Relaxed crystal structures

LiPtSb2 (P-3m1), relaxed in r2SCAN:
{"group": "P-3m1", "cell": {"a": 4.233, "c": 5.553}, "sites": [["Li", "1a", 0, 0, 0], ["Pt", "1b", 0, 0, 0.5], ["Sb", "2d", "1/3", "2/3", 0.2872]]}

LiYTe2 (P-3m1), relaxed in r2SCAN:
{"group": "P-3m1", "cell": {"a": 4.308, "c": 7.18}, "sites": [["Li", "1a", 0, 0, 0], ["Y", "1b", 0, 0, 0.5], ["Te", "2d", "1/3", "2/3", 0.2459]]}

LiScTe2 (R-3m), relaxed in r2SCAN:
{"group": "R-3m", "cell": {"a": 4.166, "c": 20.939}, "sites": [["Li", "3a", 0, 0, 0], ["Sc", "3b", 0, 0, 0.5], ["Te", "6c", 0, 0, 0.2472]]}

LiInTe2 (Pna21), relaxed in r2SCAN:
{"group": "Pna2_1", "cell": {"a": 7.841, "b": 9.17, "c": 7.457}, "sites": [["Li", "4a", 0.0888, 0.6228, 0], ["In", "4a", 0.078, 0.1258, 0.001], ["Te", "4a", 0.0787, 0.1296, 0.3784], ["Te", "4a", 0.0849, 0.6224, 0.3729]]}

LiLuTe2 (P-3m1), relaxed in r2SCAN:
{"group": "P-3m1", "cell": {"a": 4.249, "c": 7.1}, "sites": [["Li", "1a", 0, 0, 0], ["Lu", "1b", 0, 0, 0.5], ["Te", "2d", "1/3", "2/3", 0.2504]]}

LiScTe2 (P3m1), relaxed in r2SCAN:
{"group": "P3m1", "cell": {"a": 4.216, "c": 7.427}, "sites": [["Li", "1b", "1/3", "2/3", 0.899], ["Sc", "1a", 0, 0, 0.479], ["Te", "1b", "1/3", "2/3", 0.267], ["Te", "1c", "2/3", "1/3", 0.7148]]}

LiScTe2 (Fd-3m), relaxed in r2SCAN:
{"group": "Fd-3m", "origin": 2, "cell": {"a": 11.868}, "sites": [["Li", "16c", 0, 0, 0], ["Sc", "16d", 0.5, 0.5, 0.5], ["Te", "32e", 0.2523, 0.2523, 0.2523]]}
